Relaxed structures from a DFT study of vanadium on S's site in free-standing monolayer 2H-WS2

They can include metastable forms and reference structures, such as a clean host or a free molecule. Learned potentials proposed many of the starting structures, and made any amorphous part.

A slab (S71VW36, charge +1, net moment 2 μB), relaxed in rev-vdW-DF2:
108
Lattice="19.0394 0 0 -9.5197 16.4886 0 0 0 19" pbc="T T F"
S 0 1.839 7.706
S 3.229 1.805 7.784
S 15.812 1.806 7.784
S -1.598 4.623 7.797
S 1.598 4.624 7.795
S -7.957 15.573 7.844
S 7.957 15.573 7.844
S 6.361 1.835 7.884
S 9.52 1.835 7.901
S 12.679 1.835 7.884
S 4.77 4.592 7.879
S 7.938 4.587 7.907
S 11.102 4.587 7.907
S 14.27 4.592 7.88
S -3.189 7.323 7.897
S 3.189 7.323 7.896
S 6.353 7.335 7.914
S 9.52 7.335 7.92
S 12.687 7.334 7.914
S 0 7.357 7.865
S -4.769 10.075 7.914
S -1.593 10.076 7.901
S 1.593 10.076 7.901
S 4.769 10.076 7.914
S 7.937 10.08 7.919
S 11.103 10.079 7.919
S -6.358 12.824 7.901
S -3.175 12.815 7.901
S 0 12.818 7.901
S 3.175 12.815 7.9
S 6.358 12.824 7.901
S 9.52 12.824 7.903
S -4.746 15.554 7.871
S -1.581 15.567 7.893
S 1.581 15.567 7.892
S 4.746 15.554 7.871
W 1.584 2.728 9.277
W 17.457 2.727 9.279
W 3.157 0.011 9.404
W 15.883 0.011 9.404
W 0 0.108 9.378
W 4.745 2.748 9.434
W 14.294 2.748 9.434
W 0 5.489 9.388
W 3.165 5.468 9.446
W 15.875 5.468 9.447
W 6.343 0.001 9.456
W 9.52 -0.001 9.472
W 12.696 0.001 9.456
W 7.931 2.749 9.476
W 11.109 2.749 9.476
W 6.345 5.495 9.48
W 9.52 5.499 9.489
W 12.695 5.495 9.48
W -1.589 8.232 9.465
W 1.589 8.232 9.464
W 4.761 8.24 9.487
W 7.934 8.248 9.496
W 11.106 8.248 9.497
W 14.279 8.239 9.488
W -6.352 11.001 9.49
W -3.176 10.989 9.483
W 0 10.985 9.476
W 3.176 10.989 9.482
W 6.352 11.001 9.49
W 9.52 11.003 9.493
W -4.766 13.742 9.467
W -1.589 13.738 9.473
W 1.589 13.738 9.473
W 4.766 13.742 9.467
W -7.945 13.769 9.465
W 7.945 13.769 9.465
S 3.084 1.828 10.96
S 6.319 1.832 11.03
S 9.52 1.829 11.05
S 12.72 1.832 11.03
S 15.955 1.828 10.961
S -1.506 4.486 11
S 1.508 4.487 10.999
S 4.743 4.56 11.031
S 14.296 4.56 11.032
S -3.162 7.294 11.04
S 0 7.292 11.015
S 3.162 7.294 11.039
S -1.586 10.061 11.049
S 1.586 10.061 11.049
S -3.179 12.83 11.05
S 0 12.822 11.049
S 3.179 12.83 11.05
S 6.36 12.854 11.05
S -4.788 15.592 11.014
S -1.595 15.576 11.043
S 1.595 15.575 11.043
S 4.789 15.592 11.014
S -7.973 15.673 10.99
S 7.973 15.673 10.99
S 7.928 4.575 11.058
S 11.112 4.575 11.058
S 6.342 7.322 11.065
S 9.52 7.328 11.072
S 12.697 7.322 11.065
S -4.76 10.077 11.062
S 4.761 10.077 11.062
S 7.934 10.087 11.07
S 11.106 10.087 11.071
S -6.36 12.854 11.05
S 9.52 12.857 11.052
V 0.003 2.491 11.294

A slab (S71VW36, net moment 1 μB), relaxed in rev-vdW-DF2:
108
Lattice="19.0394 0 0 -9.5197 16.4886 0 0 0 19" pbc="T T F"
S 0.001 1.833 7.743
S 15.808 1.811 7.831
S -1.58 4.647 7.842
S -7.873 15.544 7.842
S 7.886 15.531 7.831
S 3.174 1.841 7.905
S 1.595 4.577 7.905
S 14.269 4.582 7.938
S -3.18 7.34 7.945
S 0.01 7.357 7.933
S -6.34 12.813 7.945
S 9.516 12.814 7.937
S 4.72 15.549 7.916
S -4.731 15.567 7.932
S 6.344 1.841 7.967
S 9.515 1.838 7.979
S 12.682 1.843 7.954
S 4.762 4.582 7.966
S 7.93 4.582 7.986
S 11.099 4.581 7.978
S 3.18 7.322 7.967
S 6.346 7.325 7.986
S 9.515 7.326 7.986
S 12.688 7.328 7.972
S -4.761 10.075 7.966
S -1.585 10.085 7.959
S 1.593 10.081 7.967
S 4.763 10.069 7.979
S 7.931 10.069 7.977
S 11.104 10.071 7.971
S -3.165 12.821 7.959
S 0.002 12.826 7.967
S 3.168 12.814 7.963
S 6.35 12.81 7.954
S -1.58 15.576 7.967
S 1.576 15.574 7.963
W 19.024 0.023 9.317
W 17.465 2.724 9.317
W 15.866 -0.002 9.429
W 1.5 2.699 9.44
W 3.171 0.01 9.463
W 6.344 0.002 9.532
W 9.52 0.002 9.548
W 12.696 0.003 9.521
W 4.731 2.745 9.525
W 11.111 2.748 9.55
W 14.31 2.743 9.497
W -3.159 5.482 9.488
W 0.009 5.49 9.463
W 3.157 5.474 9.525
W 12.7 5.492 9.54
W -4.756 8.241 9.539
W -1.584 8.242 9.52
W 1.588 8.241 9.532
W -6.347 10.998 9.539
W -3.172 10.993 9.538
W 0.002 10.992 9.541
W 3.175 10.991 9.548
W 6.349 10.996 9.549
W 9.519 11 9.54
W -4.761 13.744 9.52
W -1.586 13.742 9.541
W 1.589 13.742 9.541
W 4.764 13.741 9.521
W -7.939 13.759 9.487
W 7.944 13.769 9.497
W 7.924 2.747 9.556
W 6.338 5.491 9.557
W 9.519 5.495 9.561
W 4.755 8.237 9.556
W 7.931 8.244 9.561
W 11.107 8.244 9.553
S 16.003 1.804 11.028
S -1.531 4.486 11
S -7.988 15.668 10.999
S 7.979 15.705 11.029
S 3.068 1.817 11.056
S 6.313 1.829 11.113
S 9.521 1.831 11.126
S 12.734 1.834 11.097
S 1.521 4.497 11.056
S 4.73 4.563 11.113
S 7.926 4.576 11.134
S 11.12 4.577 11.126
S 14.316 4.565 11.084
S -3.157 7.297 11.091
S -0.003 7.297 11.078
S 3.154 7.302 11.113
S 6.339 7.324 11.134
S 9.522 7.33 11.134
S 12.704 7.323 11.119
S -4.759 10.077 11.114
S -1.587 10.067 11.109
S 1.585 10.069 11.117
S 4.76 10.078 11.126
S 7.937 10.089 11.126
S 11.107 10.089 11.119
S -3.182 12.83 11.109
S 0.001 12.825 11.116
S 3.184 12.833 11.113
S -6.365 12.855 11.09
S 6.368 12.859 11.097
S 9.525 12.863 11.084
S -4.79 15.586 11.078
S -1.594 15.575 11.116
S 1.6 15.578 11.112
S 4.793 15.591 11.065
V -0.352 1.63 11.257

A slab (S71VW36, charge -1, net moment 2 μB), relaxed in rev-vdW-DF2:
108
Lattice="19.0394 0 0 -9.5197 16.4886 0 0 0 19" pbc="T T F"
S 0.011 1.825 7.735
S 3.195 1.821 7.845
S 15.817 1.796 7.804
S -1.582 4.644 7.802
S 1.603 4.618 7.824
S 7.909 15.538 7.823
S -7.912 15.558 7.844
S 6.35 1.834 7.921
S 9.519 1.834 7.936
S 12.686 1.835 7.913
S 4.771 4.581 7.905
S 7.94 4.578 7.937
S 11.11 4.578 7.937
S 14.282 4.578 7.903
S -3.18 7.335 7.91
S 3.185 7.339 7.903
S 6.354 7.327 7.93
S 9.526 7.324 7.942
S 12.696 7.325 7.936
S 0.004 7.373 7.873
S -4.762 10.076 7.934
S -1.592 10.09 7.917
S 1.587 10.091 7.913
S 4.762 10.075 7.923
S 7.937 10.069 7.929
S 11.112 10.07 7.935
S -6.345 12.819 7.918
S -3.174 12.825 7.926
S -0.006 12.829 7.924
S 3.162 12.818 7.913
S 6.342 12.808 7.902
S 9.524 12.812 7.903
S 4.725 15.548 7.874
S -4.748 15.566 7.903
S -1.586 15.574 7.928
S 1.573 15.572 7.92
W -1.558 2.735 9.293
W 3.158 0.007 9.437
W 19.014 0.034 9.355
W 1.541 2.753 9.356
W 0.016 5.507 9.403
W 6.348 16.468 9.404
W 6.339 0.001 9.494
W 9.518 -0.001 9.505
W 4.736 2.746 9.469
W 7.927 2.745 9.509
W 11.116 2.743 9.507
W 14.31 2.733 9.457
W -3.147 5.48 9.455
W 3.165 5.492 9.456
W 6.344 5.493 9.5
W 9.525 5.491 9.515
W 12.708 5.487 9.502
W -4.751 8.24 9.504
W -1.582 8.247 9.476
W 1.589 8.25 9.473
W 4.758 8.243 9.496
W 7.935 8.242 9.51
W 11.113 8.241 9.514
W -6.347 10.998 9.507
W -3.173 10.995 9.503
W -0.001 10.995 9.495
W 3.172 10.994 9.494
W 6.347 10.994 9.496
W 9.521 10.995 9.498
W -4.764 13.745 9.492
W -1.59 13.743 9.503
W 1.585 13.741 9.496
W 4.757 13.736 9.474
W 7.933 13.748 9.455
W -7.942 13.759 9.466
W 3.175 16.484 9.478
S 3.059 1.839 11.001
S 16.005 1.802 10.97
S -1.495 4.483 10.968
S 1.533 4.513 10.99
S 4.731 4.57 11.05
S 14.324 4.555 11.046
S 0.006 7.304 11.025
S 9.515 12.852 11.048
S -4.794 15.591 11.048
S 4.787 15.58 11.027
S -7.996 15.661 10.998
S 7.967 15.651 10.991
S 6.311 1.834 11.066
S 9.522 1.83 11.082
S 12.735 1.825 11.056
S 7.926 4.577 11.083
S 11.124 4.573 11.083
S -3.147 7.298 11.054
S 3.158 7.309 11.052
S 6.339 7.324 11.077
S 9.523 7.326 11.088
S 12.708 7.318 11.082
S -4.757 10.076 11.079
S -1.583 10.068 11.068
S 1.586 10.07 11.064
S 4.758 10.077 11.071
S 7.933 10.085 11.076
S 11.106 10.084 11.081
S -3.182 12.831 11.076
S 0 12.825 11.074
S 3.18 12.829 11.064
S 6.357 12.847 11.051
S -6.366 12.852 11.064
S -1.596 15.576 11.077
S 1.597 15.574 11.069
V -0.183 1.939 11.265
